Relaxed crystal structures

GeSe (Pnma), relaxed in PBE:
{"group": "Pnma", "cell": {"a": 11.177, "b": 3.876, "c": 4.544}, "sites": [["Ge", "4c", 0.1263, 0.25, 0.1215], ["Se", "4c", 0.3524, 0.25, 1.0005]]}

PbSe (Fm-3m), relaxed in PBE:
{"group": "Fm-3m", "cell": {"a": 6.218}, "sites": [["Pb", "4a", 0, 0, 0], ["Se", "4b", 0.5, 0.5, 0.5]]}

BaSe (Fm-3m), relaxed in PBE:
{"group": "Fm-3m", "cell": {"a": 6.657}, "sites": [["Ba", "4a", 0, 0, 0], ["Se", "4b", 0.5, 0.5, 0.5]]}

LuN (Fm-3m), relaxed in PBE:
{"group": "Fm-3m", "cell": {"a": 4.762}, "sites": [["Lu", "4a", 0, 0, 0], ["N", "4b", 0.5, 0.5, 0.5]]}

TmN (Fm-3m), relaxed in PBE:
{"group": "Fm-3m", "cell": {"a": 4.81}, "sites": [["Tm", "4a", 0, 0, 0], ["N", "4b", 0.5, 0.5, 0.5]]}

LaP (Fm-3m), relaxed in PBE:
{"group": "Fm-3m", "cell": {"a": 6.052}, "sites": [["La", "4a", 0, 0, 0], ["P", "4b", 0.5, 0.5, 0.5]]}
